Relaxed structures from a DFT study of In on Si's site at the Si core of the basal 30° Shockley partial in SiC (P63mc)

They can include metastable forms and reference structures, such as a clean host or a free molecule. Learned potentials proposed many of the starting structures, and made any amorphous part.

The defect in the dipole's cell (C448InSi447, net moment 1 μB), relaxed in r2SCAN:
896
Lattice="19.1785 -20.1684 -0.681 18.2296 20.1684 0.7312 0 0 12.3107" pbc="T T T"
C 20.709 -0.312 0.016
Si 11.869 0.266 0.047
Si 17.145 0.311 0.034
Si 20.81 -2.202 0.132
C 15.395 -0.33 0.089
C 17.272 -17.957 0.191
Si 20.836 -17.333 0.194
C 20.887 -15.443 0.247
C 20.892 -5.354 0.239
Si 19.102 -4.729 0.228
C 19.046 -2.834 0.159
C 24.384 -2.806 0.158
Si 15.49 -2.218 0.194
Si 26.16 -2.184 0.189
C 15.554 -15.431 0.286
Si 19.114 -14.809 0.259
C 19.14 -12.913 0.29
C 24.501 -12.93 0.311
Si 15.587 -12.284 0.325
Si 20.925 -12.291 0.289
C 15.593 -10.4 0.325
C 20.93 -10.4 0.3
Si 17.37 -9.77 0.301
Si 22.713 -9.766 0.319
C 17.361 -7.878 0.283
C 22.703 -7.865 0.312
Si 15.582 -7.259 0.298
Si 20.917 -7.246 0.28
C 15.561 -5.374 0.272
C 26.261 -5.335 0.332
Si 13.781 -4.754 0.312
Si 24.461 -4.707 0.264
C 13.741 -2.862 0.276
Si 10.25 -2.317 0.337
C 13.807 -12.896 0.366
C 10.257 -10.387 0.429
C 26.286 -10.409 0.379
Si 12.037 -9.77 0.377
Si 28.071 -9.772 0.447
C 12.033 -7.89 0.357
Si 10.253 -7.283 0.418
Si 26.278 -7.231 0.376
C 10.25 -5.412 0.422
C 30.039 -2.888 0.41
C 28.064 -7.862 0.47
Si 8.48 -4.783 0.496
Si 29.912 -4.725 0.503
C 8.487 -2.905 0.535
C 31.689 -5.375 0.59
Si 5 -2.221 0.65
Si 8.667 0.248 0.591
C 3.223 -2.845 0.665
Si 31.759 -2.214 0.659
C 5.075 -0.328 0.747
C 31.87 -0.3 0.834
Si 3.326 0.312 0.776
Si 35.423 0.319 0.837
Si 30.156 0.397 0.916
C 3.426 2.202 0.872
Si 7.05 2.786 0.936
C 8.848 2.114 0.988
C 30.221 2.286 1.012
Si 33.743 2.847 0.962
C 7.09 4.683 0.994
Si 5.303 5.336 0.962
Si 7.112 7.857 1.037
Si 10.698 5.295 1.12
Si 32.023 5.385 1.07
C 10.69 7.209 1.121
Si 28.495 2.979 1.151
C 28.487 4.83 1.168
Si 26.707 5.428 1.248
C 26.708 7.302 1.236
Si 12.473 7.851 1.204
Si 28.488 7.911 1.176
C 12.466 9.75 1.213
Si 24.926 10.402 1.229
C 24.93 12.282 1.224
Si 12.48 12.912 1.244
C 24.992 2.261 1.329
C 12.498 4.682 1.258
C 23.18 4.756 1.328
Si 16.077 5.349 1.328
Si 21.401 5.375 1.346
C 16.054 7.244 1.283
C 21.384 7.266 1.312
Si 17.828 7.876 1.305
Si 23.152 7.901 1.287
C 17.82 9.764 1.292
C 23.15 9.778 1.267
Si 14.251 10.384 1.26
Si 19.597 10.399 1.293
C 14.26 12.28 1.279
C 19.606 12.292 1.299
Si 17.83 12.914 1.307
Si 23.159 12.91 1.27
C 17.858 14.803 1.337
C 23.176 14.792 1.301
Si 16.085 15.436 1.336
Si 21.412 15.431 1.336
C 14.341 2.189 1.424
C 19.706 2.216 1.433
Si 12.524 2.785 1.354
Si 17.917 2.837 1.43
Si 23.214 2.87 1.38
C 17.866 4.725 1.361
C 16.14 17.332 1.398
Si 17.927 17.962 1.416
C 23.348 -0.298 1.537
Si 19.806 0.32 1.54
Si 25.073 0.366 1.461
C 18.005 19.858 1.494
C 18.059 -0.321 1.578
Si 14.452 0.299 1.602
C 19.932 -17.959 1.718
Si 18.168 -17.329 1.738
C 16.391 -2.845 1.733
C 21.716 -2.823 1.695
Si 18.146 -2.21 1.687
Si 23.486 -2.191 1.687
C 12.663 -0.351 1.695
C 18.216 -15.439 1.792
Si 16.448 -14.803 1.824
Si 21.793 -14.816 1.795
C 21.818 -12.918 1.826
Si 18.253 -12.289 1.834
Si 23.606 -12.297 1.847
C 18.259 -10.401 1.838
Si 20.038 -9.768 1.836
C 14.694 -7.878 1.847
C 20.029 -7.872 1.822
Si 18.247 -7.252 1.815
C 18.223 -5.364 1.78
C 23.575 -5.337 1.814
Si 16.439 -4.738 1.793
Si 21.776 -4.72 1.773
C 26.95 -2.818 1.764
Si 12.828 -2.233 1.808
C 16.471 -12.91 1.855
Si 12.926 -12.269 1.916
C 12.927 -10.393 1.907
C 23.607 -10.401 1.865
Si 14.703 -9.768 1.867
Si 25.392 -9.766 1.909
C 25.383 -7.857 1.912
Si 12.913 -7.263 1.884
Si 23.596 -7.235 1.855
C 12.894 -5.378 1.867
Si 11.114 -4.756 1.944
Si 27.142 -4.684 1.882
Si 9.364 -9.77 1.977
C 9.363 -7.896 1.963
Si 7.59 -7.274 2.023
Si 28.964 -7.213 2.027
C 7.599 -5.399 2.045
C 28.971 -5.299 2.038
C 11.067 -2.831 1.951
Si 5.84 -4.749 2.105
Si 7.666 -2.258 2.117
In 28.989 -2.174 2.135
Si 32.582 -4.729 2.155
C 5.878 -2.856 2.163
C 32.632 -2.828 2.223
Si 2.351 -2.209 2.215
C 7.827 -0.367 2.195
Si 34.43 -2.206 2.262
C 2.421 -0.314 2.292
Si 0.668 0.318 2.314
Si 6.026 0.287 2.276
C 34.52 -0.307 2.363
Si 32.761 0.326 2.401
C 6.126 2.174 2.443
Si 4.344 2.819 2.428
C 29.265 -0.063 2.462
Si 27.611 0.599 2.52
C 32.847 2.222 2.496
C 4.394 4.712 2.485
Si 9.781 2.727 2.619
Si 31.103 2.882 2.569
C 9.792 4.644 2.623
C 31.129 4.766 2.617
Si 8.001 5.308 2.557
C 8.008 7.218 2.581
Si 9.793 7.847 2.649
C 27.589 2.405 2.713
Si 29.373 5.428 2.698
C 29.376 7.302 2.706
C 9.787 9.75 2.675
Si 11.568 10.391 2.742
Si 25.826 2.947 2.84
C 25.818 4.81 2.807
Si 13.396 5.328 2.799
C 13.376 7.228 2.758
C 24.04 7.289 2.825
Si 15.155 7.864 2.81
Si 20.493 7.886 2.848
Si 25.816 7.909 2.781
C 15.147 9.754 2.805
C 20.487 9.771 2.831
C 25.815 9.781 2.761
Si 16.927 10.393 2.828
Si 22.262 10.404 2.811
C 11.569 12.297 2.768
C 16.936 12.289 2.841
C 22.27 12.291 2.812
Si 15.156 12.912 2.828
Si 20.497 12.915 2.839
C 11.607 2.135 2.896
C 22.354 2.231 2.939
C 15.192 4.712 2.868
C 20.527 4.737 2.898
Si 18.744 5.361 2.893
Si 24.045 5.408 2.852
C 18.722 7.255 2.851
C 15.184 14.804 2.859
C 20.52 14.801 2.869
Si 18.752 15.435 2.886
C 18.8 17.329 2.944
C 26.047 -0.248 3.02
C 17.038 2.206 2.979
Si 15.239 2.824 2.952
Si 20.573 2.849 2.959
C 15.404 -0.334 3.133
C 20.698 -0.311 3.098
Si 17.149 0.311 3.092
Si 22.443 0.336 3.057
C 19.043 -2.834 3.24
Si 20.806 -2.201 3.216
C 17.271 -17.956 3.268
Si 20.837 -17.334 3.269
C 20.888 -15.443 3.324
Si 19.114 -14.809 3.336
C 15.562 -5.375 3.346
C 20.891 -5.354 3.32
Si 19.101 -4.729 3.308
C 13.742 -2.866 3.333
C 24.399 -2.789 3.28
Si 15.49 -2.222 3.259
Si 26.186 -2.153 3.273
Si 11.792 0.255 3.296
C 15.554 -15.431 3.363
C 13.807 -12.896 3.444
C 19.141 -12.914 3.367
C 24.499 -12.926 3.388
Si 15.587 -12.284 3.402
Si 20.925 -12.291 3.366
C 15.593 -10.4 3.4
C 20.93 -10.4 3.377
Si 17.37 -9.77 3.378
Si 22.713 -9.766 3.397
C 12.033 -7.89 3.434
C 17.361 -7.878 3.359
C 22.702 -7.865 3.391
Si 15.582 -7.259 3.376
Si 20.916 -7.246 3.359
C 26.267 -5.32 3.433
Si 13.782 -4.756 3.384
Si 24.467 -4.696 3.355
C 10.257 -10.385 3.507
C 26.287 -10.408 3.457
Si 12.037 -9.77 3.453
Si 28.071 -9.77 3.522
C 28.065 -7.859 3.546
Si 10.253 -7.284 3.486
Si 26.279 -7.222 3.465
C 10.248 -5.414 3.492
Si 8.477 -4.789 3.585
Si 29.914 -4.697 3.645
C 8.475 -2.916 3.646
Si 10.229 -2.315 3.598
C 31.686 -5.366 3.671
C 3.224 -2.844 3.736
Si 5.001 -2.221 3.718
Si 31.776 -2.199 3.805
C 5.084 -0.327 3.791
Si 3.33 0.311 3.833
Si 8.594 0.263 3.84
C 30.057 -2.858 3.871
C 31.858 -0.287 3.934
Si 35.424 0.32 3.913
C 3.428 2.201 3.946
Si 30.119 0.411 4.027
Si 7.036 2.802 4.021
Si 33.742 2.848 4.04
Si 5.3 5.341 4.04
C 8.813 2.138 4.084
C 30.215 2.286 4.128
C 7.082 4.693 4.073
Si 7.111 7.858 4.114
C 10.219 -0.506 4.16
Si 28.479 2.952 4.245
Si 10.7 5.296 4.195
Si 32.023 5.385 4.151
C 10.691 7.209 4.197
C 12.504 4.687 4.329
C 28.484 4.818 4.25
Si 26.708 5.427 4.327
C 26.708 7.303 4.314
Si 12.473 7.851 4.281
Si 28.487 7.913 4.254
C 12.466 9.75 4.29
C 23.15 9.779 4.346
Si 14.251 10.386 4.337
Si 24.926 10.403 4.307
C 24.93 12.284 4.301
Si 12.477 12.917 4.321
Si 23.16 12.911 4.346
C 24.991 2.266 4.403
Si 12.537 2.796 4.426
C 17.865 4.724 4.439
C 23.179 4.757 4.406
Si 16.076 5.348 4.407
Si 21.401 5.376 4.425
C 16.053 7.243 4.362
C 21.383 7.267 4.39
Si 17.828 7.876 4.383
Si 23.152 7.902 4.366
C 17.82 9.764 4.37
Si 19.597 10.399 4.371
C 14.258 12.284 4.357
C 19.606 12.292 4.378
Si 17.83 12.914 4.385
C 17.858 14.803 4.416
C 23.176 14.793 4.373
Si 16.085 15.436 4.414
Si 21.412 15.432 4.411
Si 25.097 0.372 4.524
C 14.358 2.191 4.496
C 19.703 2.216 4.513
Si 17.914 2.835 4.509
Si 23.217 2.87 4.458
C 16.14 17.333 4.475
Si 17.926 17.962 4.492
C 23.354 -0.287 4.601
Si 19.795 0.32 4.62
C 18.005 19.859 4.572
C 18.041 -0.32 4.659
Si 14.537 0.298 4.664
C 19.935 -17.96 4.795
Si 18.169 -17.33 4.815
C 16.38 -2.842 4.812
C 21.715 -2.821 4.777
Si 18.139 -2.209 4.766
Si 23.481 -2.178 4.773
C 12.848 -0.366 4.752
C 18.216 -15.439 4.87
Si 16.448 -14.803 4.902
Si 21.79 -14.812 4.873
C 16.47 -12.91 4.933
C 21.816 -12.916 4.904
Si 18.252 -12.289 4.911
Si 23.605 -12.297 4.926
C 18.258 -10.401 4.916
C 23.608 -10.4 4.943
Si 14.708 -9.774 4.945
Si 20.038 -9.769 4.913
C 14.705 -7.891 4.924
C 20.027 -7.873 4.899
Si 18.245 -7.252 4.893
Si 23.594 -7.235 4.933
C 12.927 -5.417 4.945
C 18.219 -5.363 4.858
C 23.573 -5.339 4.892
Si 16.434 -4.737 4.871
Si 21.777 -4.719 4.852
C 27.201 -2.739 4.882
Si 12.873 -2.26 4.882
Si 12.926 -12.268 4.994
C 12.928 -10.392 4.985
Si 25.392 -9.766 4.987
C 9.366 -7.888 5.042
C 25.383 -7.857 4.994
Si 12.93 -7.283 4.961
Si 11.154 -4.836 5.018
Si 27.189 -4.67 4.97
C 11.167 -3.007 5.02
Si 9.366 -9.767 5.055
Si 7.589 -7.276 5.102
Si 28.962 -7.232 5.107
C 7.591 -5.404 5.126
C 28.969 -5.337 5.128
Si 5.83 -4.755 5.183
Si 32.592 -4.722 5.233
C 5.846 -2.869 5.242
Si 7.603 -2.25 5.198
Si 29.056 -2.161 5.246
C 32.681 -2.826 5.323
Si 2.358 -2.209 5.292
C 7.616 -0.357 5.295
Si 34.455 -2.203 5.351
C 2.44 -0.314 5.368
C 34.532 -0.304 5.44
Si 0.677 0.317 5.391
Si 5.93 0.303 5.367
C 29.169 -0.254 5.516
Si 32.777 0.334 5.472
C 6.101 2.188 5.523
Si 4.334 2.831 5.507
C 32.852 2.227 5.576
C 4.388 4.719 5.563
Si 8.003 5.309 5.633
Si 9.8 2.74 5.686
Si 31.107 2.887 5.653
C 9.797 4.651 5.7
C 31.131 4.769 5.699
C 8.008 7.219 5.659
Si 9.793 7.847 5.726
C 27.591 2.376 5.786
Si 29.375 5.431 5.771
C 13.375 7.227 5.837
C 29.378 7.304 5.782
C 9.787 9.751 5.752
C 25.816 9.783 5.839
Si 11.57 10.39 5.82
C 11.57 12.295 5.845
C 10.245 -0.515 5.899
Si 25.836 2.933 5.911
C 15.19 4.712 5.949
C 25.821 4.802 5.885
Si 13.393 5.325 5.88
Si 24.049 5.404 5.929
C 18.722 7.255 5.929
C 24.042 7.287 5.902
Si 15.154 7.864 5.888
Si 20.493 7.886 5.926
Si 25.817 7.91 5.859
C 15.145 9.756 5.883
C 20.488 9.771 5.909
Si 16.926 10.393 5.906
Si 22.263 10.405 5.889
C 16.935 12.288 5.919
C 22.271 12.293 5.89
Si 15.156 12.913 5.905
Si 20.498 12.916 5.917
C 15.187 14.803 5.938
C 20.522 14.802 5.947
C 11.638 2.154 5.956
C 22.357 2.232 6.018
Si 15.235 2.823 6.033
Si 20.576 2.849 6.037
C 20.528 4.737 5.975
Si 18.745 5.361 5.97
Si 18.754 15.436 5.964
C 18.804 17.331 6.021
C 25.951 -0.285 6.059
Si 22.452 0.337 6.126
Si 27.596 0.553 6.142
C 17.036 2.206 6.061
C 15.395 -0.33 6.244
C 20.704 -0.311 6.173
Si 11.869 0.266 6.202
Si 17.145 0.312 6.19
C 17.273 -17.955 6.347
Si 20.836 -17.333 6.348
C 19.043 -2.834 6.317
C 24.427 -2.801 6.339
Si 15.489 -2.218 6.349
Si 20.806 -2.201 6.293
Si 26.211 -2.148 6.342
C 15.554 -15.431 6.443
C 20.888 -15.443 6.402
Si 19.115 -14.809 6.414
C 19.141 -12.913 6.445
Si 20.925 -12.291 6.444
C 17.36 -7.878 6.438
Si 20.915 -7.246 6.437
C 15.56 -5.374 6.427
C 20.89 -5.355 6.397
Si 19.1 -4.729 6.385
Si 24.47 -4.701 6.428
C 13.74 -2.862 6.432
C 13.807 -12.896 6.523
C 24.501 -12.93 6.466
Si 15.587 -12.284 6.481
C 15.592 -10.4 6.48
C 20.93 -10.4 6.455
C 26.286 -10.41 6.535
Si 12.037 -9.77 6.532
Si 17.369 -9.771 6.456
Si 22.712 -9.766 6.475
C 12.033 -7.889 6.512
C 22.701 -7.865 6.468
Si 15.582 -7.259 6.454
Si 26.282 -7.218 6.54
C 26.276 -5.305 6.505
Si 13.781 -4.754 6.467
Si 10.25 -2.317 6.492
C 10.257 -10.387 6.585
Si 28.07 -9.774 6.601
C 28.063 -7.865 6.626
Si 10.253 -7.283 6.574
C 10.25 -5.412 6.577
C 31.675 -5.349 6.746
Si 8.479 -4.783 6.651
Si 29.894 -4.699 6.693
C 8.487 -2.905 6.69
Si 8.667 0.248 6.746
C 3.224 -2.845 6.819
C 29.944 -2.799 6.785
Si 5.001 -2.221 6.804
Si 31.764 -2.196 6.848
C 5.075 -0.328 6.902
Si 3.326 0.312 6.931
C 31.884 -0.295 6.994
Si 35.425 0.322 6.992
C 3.426 2.202 7.027
Si 30.15 0.349 7.067
C 8.848 2.114 7.143
Si 7.05 2.786 7.091
Si 33.745 2.848 7.118
C 7.09 4.683 7.149
Si 5.303 5.336 7.117
C 30.207 2.25 7.186
Si 32.023 5.385 7.23
Si 7.112 7.856 7.192
Si 28.485 2.975 7.305
C 28.491 4.831 7.324
Si 10.698 5.295 7.275
C 10.691 7.209 7.276
Si 28.488 7.91 7.332
C 12.498 4.682 7.413
Si 26.711 5.425 7.402
C 16.054 7.244 7.439
C 26.709 7.301 7.392
Si 12.473 7.851 7.359
Si 23.153 7.899 7.443
C 12.466 9.75 7.368
C 17.82 9.764 7.448
C 23.151 9.778 7.423
Si 14.249 10.389 7.415
Si 19.597 10.399 7.449
Si 24.927 10.402 7.386
C 14.254 12.289 7.434
C 24.93 12.282 7.38
Si 12.472 12.923 7.398
Si 23.16 12.91 7.426
C 25 2.252 7.482
Si 12.524 2.785 7.51
Si 23.223 2.867 7.536
C 17.866 4.726 7.517
C 23.183 4.754 7.484
Si 16.077 5.349 7.484
Si 21.404 5.374 7.502
C 21.385 7.265 7.467
Si 17.828 7.876 7.461
C 19.606 12.292 7.455
Si 17.83 12.914 7.462
C 17.859 14.803 7.493
C 23.177 14.792 7.456
Si 16.088 15.437 7.492
Si 21.413 15.431 7.491
Si 25.075 0.351 7.605
C 14.341 2.189 7.579
C 19.706 2.216 7.59
Si 17.917 2.837 7.586
C 16.152 17.333 7.56
Si 17.933 17.962 7.574
C 18.007 19.859 7.649
C 18.059 -0.321 7.735
C 23.344 -0.298 7.691
Si 19.806 0.322 7.697
C 21.724 -2.823 7.85
Si 18.143 -2.21 7.843
Si 23.498 -2.187 7.844
Si 14.452 0.299 7.758
C 19.933 -17.959 7.874
Si 18.17 -17.328 7.893
C 18.217 -15.438 7.948
C 18.221 -5.365 7.935
Si 16.438 -4.738 7.948
Si 21.777 -4.721 7.928
C 16.389 -2.846 7.888
C 12.663 -0.351 7.85
Si 16.45 -14.803 7.98
Si 21.793 -14.817 7.95
C 16.472 -12.91 8.01
C 21.818 -12.918 7.981
Si 18.253 -12.289 7.989
Si 23.606 -12.297 8.002
C 18.259 -10.401 7.994
C 23.608 -10.401 8.02
Si 14.703 -9.768 8.022
Si 20.038 -9.769 7.991
C 14.694 -7.878 8.002
C 20.027 -7.874 7.977
Si 12.913 -7.263 8.039
Si 18.246 -7.253 7.97
Si 23.594 -7.235 8.01
C 12.893 -5.378 8.023
C 23.576 -5.339 7.968
Si 27.189 -4.663 8.049
C 27.202 -2.724 7.964
Si 12.827 -2.233 7.963
Si 12.926 -12.268 8.071
C 12.927 -10.393 8.063
Si 9.364 -9.771 8.132
Si 25.392 -9.766 8.063
C 9.363 -7.896 8.118
C 25.383 -7.855 8.067
Si 11.113 -4.756 8.099
C 11.067 -2.831 8.106
Si 7.59 -7.274 8.179
Si 28.963 -7.231 8.181
C 7.599 -5.399 8.201
C 28.972 -5.327 8.196
Si 5.84 -4.749 8.26
Si 32.585 -4.724 8.311
C 5.878 -2.856 8.318
Si 7.666 -2.258 8.272
Si 29.053 -2.163 8.293
C 7.827 -0.367 8.35
C 32.645 -2.826 8.382
Si 2.355 -2.209 8.37
Si 34.443 -2.204 8.421
C 2.423 -0.314 8.447
Si 6.026 0.287 8.431
C 34.527 -0.306 8.52
Si 0.67 0.319 8.47
Si 27.637 0.55 8.516
C 29.274 -0.288 8.609
Si 32.769 0.328 8.556
C 6.126 2.174 8.598
Si 4.344 2.819 8.583
C 4.394 4.711 8.64
C 32.85 2.221 8.652
Si 31.101 2.867 8.722
Si 8.001 5.307 8.712
C 8.008 7.217 8.736
Si 9.781 2.726 8.774
C 9.792 4.643 8.779
C 31.129 4.756 8.773
Si 9.793 7.846 8.804
C 9.787 9.749 8.829
C 27.621 2.37 8.871
Si 29.374 5.422 8.854
C 13.376 7.228 8.913
C 29.377 7.299 8.863
Si 25.818 7.906 8.937
C 25.816 9.779 8.917
Si 11.569 10.39 8.897
C 11.569 12.297 8.922
Si 25.853 2.921 8.988
C 15.192 4.712 9.023
C 25.828 4.793 8.96
Si 13.396 5.328 8.954
Si 18.745 5.361 9.048
Si 24.054 5.399 9.006
C 18.722 7.254 9.007
C 24.044 7.283 8.98
Si 15.155 7.865 8.965
Si 20.494 7.885 9.004
C 15.145 9.757 8.96
C 20.488 9.77 8.986
Si 16.926 10.394 8.983
Si 22.263 10.403 8.967
C 16.934 12.29 8.996
C 22.27 12.291 8.967
Si 15.154 12.914 8.983
Si 20.498 12.915 8.994
C 15.183 14.807 9.014
C 20.522 14.801 9.025
Si 18.755 15.435 9.042
C 11.607 2.135 9.052
C 17.038 2.206 9.134
C 22.359 2.23 9.094
Si 15.239 2.824 9.107
Si 20.576 2.848 9.114
C 20.528 4.736 9.053
C 18.807 17.329 9.1
C 26.058 -0.25 9.165
Si 17.149 0.311 9.248
Si 22.45 0.335 9.21
C 15.404 -0.334 9.289
C 20.702 -0.311 9.255
C 17.274 -17.956 9.423
Si 20.837 -17.334 9.425
C 19.042 -2.834 9.393
C 24.44 -2.792 9.413
Si 15.489 -2.222 9.415
Si 20.806 -2.202 9.366
Si 26.234 -2.133 9.434
C 15.556 -15.431 9.518
C 20.888 -15.443 9.48
Si 19.115 -14.809 9.491
C 19.141 -12.914 9.523
C 24.498 -12.927 9.543
Si 20.925 -12.292 9.522
C 20.93 -10.401 9.533
Si 17.369 -9.771 9.533
C 17.361 -7.878 9.515
C 22.7 -7.868 9.544
Si 15.582 -7.259 9.531
Si 20.915 -7.247 9.513
C 15.561 -5.375 9.502
C 20.889 -5.356 9.472
Si 13.782 -4.756 9.54
Si 19.1 -4.73 9.462
Si 24.474 -4.698 9.503
C 13.741 -2.866 9.489
Si 11.792 0.255 9.451
C 13.809 -12.895 9.597
Si 15.588 -12.283 9.556
C 15.593 -10.4 9.555
C 26.286 -10.412 9.611
Si 12.037 -9.77 9.608
Si 22.712 -9.768 9.552
C 12.033 -7.89 9.59
Si 10.253 -7.284 9.642
Si 26.281 -7.222 9.614
C 10.248 -5.414 9.648
C 26.276 -5.309 9.577
C 10.257 -10.387 9.663
Si 28.069 -9.776 9.677
C 28.062 -7.869 9.699
Si 8.477 -4.789 9.74
C 31.674 -5.353 9.825
Si 29.891 -4.708 9.767
C 8.475 -2.916 9.801
C 29.935 -2.809 9.809
Si 10.229 -2.315 9.753
C 3.225 -2.844 9.892
Si 5.002 -2.221 9.874
Si 31.756 -2.198 9.926
C 5.084 -0.327 9.946
Si 3.33 0.311 9.988
Si 8.594 0.263 9.996
C 31.866 -0.297 10.086
Si 35.427 0.321 10.07
C 3.429 2.201 10.102
Si 30.12 0.353 10.152
C 8.813 2.138 10.24
Si 7.036 2.802 10.177
Si 33.746 2.848 10.194
C 7.082 4.693 10.228
Si 5.299 5.341 10.195
C 10.219 -0.506 10.315
C 30.214 2.244 10.267
Si 10.7 5.295 10.35
Si 32.025 5.386 10.301
Si 7.111 7.855 10.269
Si 28.489 2.931 10.385
C 28.488 4.802 10.408
C 10.691 7.208 10.352
Si 12.473 7.85 10.436
Si 28.488 7.911 10.409
C 12.466 9.749 10.445
C 12.504 4.687 10.484
Si 26.713 5.417 10.48
C 16.053 7.243 10.516
C 21.385 7.265 10.545
C 26.71 7.296 10.47
Si 17.828 7.875 10.538
Si 23.154 7.898 10.52
C 17.82 9.764 10.525
C 23.151 9.777 10.501
Si 14.249 10.388 10.492
Si 19.597 10.399 10.526
Si 24.927 10.402 10.462
C 14.255 12.288 10.512
C 19.606 12.291 10.532
C 24.931 12.283 10.456
Si 12.472 12.92 10.478
Si 17.83 12.914 10.54
Si 23.16 12.91 10.501
C 23.177 14.793 10.529
C 25.002 2.263 10.558
Si 12.537 2.796 10.581
Si 23.222 2.868 10.611
C 17.865 4.724 10.594
C 23.183 4.754 10.561
Si 16.076 5.347 10.562
Si 21.404 5.374 10.579
C 17.859 14.803 10.57
Si 16.088 15.436 10.569
Si 21.413 15.432 10.567
C 16.151 17.332 10.627
Si 17.933 17.962 10.647
Si 25.116 0.375 10.666
C 14.358 2.191 10.651
C 19.704 2.215 10.667
Si 17.915 2.835 10.664
C 18.007 19.859 10.728
C 18.042 -0.32 10.814
C 23.371 -0.291 10.758
Si 14.537 0.298 10.82
Si 19.797 0.32 10.775
C 21.716 -2.822 10.918
Si 18.139 -2.209 10.92
Si 23.484 -2.185 10.908
C 12.848 -0.366 10.907
C 19.935 -17.961 10.951
Si 18.17 -17.33 10.971
C 18.217 -15.439 11.026
Si 21.789 -14.813 11.029
Si 18.245 -7.252 11.048
C 18.219 -5.364 11.013
C 23.572 -5.343 11.038
Si 16.434 -4.737 11.026
Si 21.777 -4.72 11.001
C 16.38 -2.842 10.967
C 27.188 -2.742 11.046
Si 12.873 -2.26 11.037
Si 16.449 -14.803 11.057
C 16.471 -12.91 11.088
C 21.816 -12.916 11.059
Si 12.926 -12.269 11.147
Si 18.252 -12.289 11.067
Si 23.605 -12.298 11.081
C 12.928 -10.392 11.14
C 18.258 -10.401 11.072
C 23.607 -10.402 11.098
Si 14.708 -9.774 11.1
Si 20.038 -9.769 11.069
Si 25.391 -9.769 11.139
C 14.705 -7.891 11.08
C 20.027 -7.873 11.055
C 25.381 -7.863 11.139
Si 12.93 -7.284 11.117
Si 23.594 -7.239 11.084
C 12.927 -5.417 11.1
Si 27.184 -4.678 11.127
Si 9.366 -9.767 11.21
C 9.365 -7.888 11.197
Si 11.154 -4.836 11.174
C 11.167 -3.007 11.176
Si 7.589 -7.276 11.257
Si 28.961 -7.239 11.255
C 7.591 -5.404 11.281
C 28.966 -5.348 11.262
Si 5.83 -4.755 11.339
Si 29.043 -2.186 11.342
Si 32.591 -4.728 11.388
C 5.846 -2.869 11.398
C 32.675 -2.831 11.441
Si 7.603 -2.25 11.354
Si 2.358 -2.209 11.448
Si 34.451 -2.205 11.489
C 7.616 -0.357 11.45
C 2.44 -0.314 11.524
Si 0.677 0.316 11.548
Si 5.929 0.303 11.523
C 34.531 -0.306 11.595
Si 32.776 0.328 11.627
C 29.172 -0.274 11.663
C 6.101 2.188 11.679
C 32.854 2.223 11.727
Si 4.334 2.831 11.663
C 4.388 4.719 11.718
Si 9.8 2.74 11.841
Si 31.112 2.887 11.789
C 31.134 4.769 11.843
Si 8.003 5.308 11.789
C 8.008 7.218 11.814
C 9.797 4.651 11.856
Si 29.377 5.428 11.923
C 29.378 7.301 11.937
Si 9.793 7.846 11.882
C 9.787 9.75 11.908
C 27.596 2.354 11.95
C 25.825 4.796 12.041
Si 13.393 5.325 12.035
C 13.375 7.226 11.992
Si 15.154 7.863 12.042
Si 25.818 7.908 12.013
C 15.146 9.755 12.037
C 25.817 9.781 11.993
Si 11.57 10.388 11.974
Si 22.263 10.405 12.044
C 11.57 12.292 12
C 22.271 12.293 12.044
C 10.245 -0.515 12.055
C 11.638 2.154 12.111
Si 25.833 2.929 12.071
C 15.19 4.712 12.104
C 20.528 4.736 12.13
Si 18.745 5.361 12.125
Si 24.05 5.402 12.084
C 18.722 7.254 12.084
C 24.043 7.285 12.058
Si 20.493 7.886 12.081
C 20.488 9.771 12.063
Si 16.927 10.392 12.061
C 16.936 12.288 12.073
Si 15.156 12.911 12.061
Si 20.498 12.916 12.072
C 15.188 14.802 12.09
C 20.522 14.802 12.102
Si 18.754 15.436 12.119
Si 27.613 0.535 12.175
C 17.036 2.206 12.216
C 22.359 2.23 12.17
Si 15.235 2.823 12.188
Si 20.576 2.848 12.19
C 18.804 17.33 12.178
C 25.978 -0.286 12.251
Si 22.458 0.335 12.28
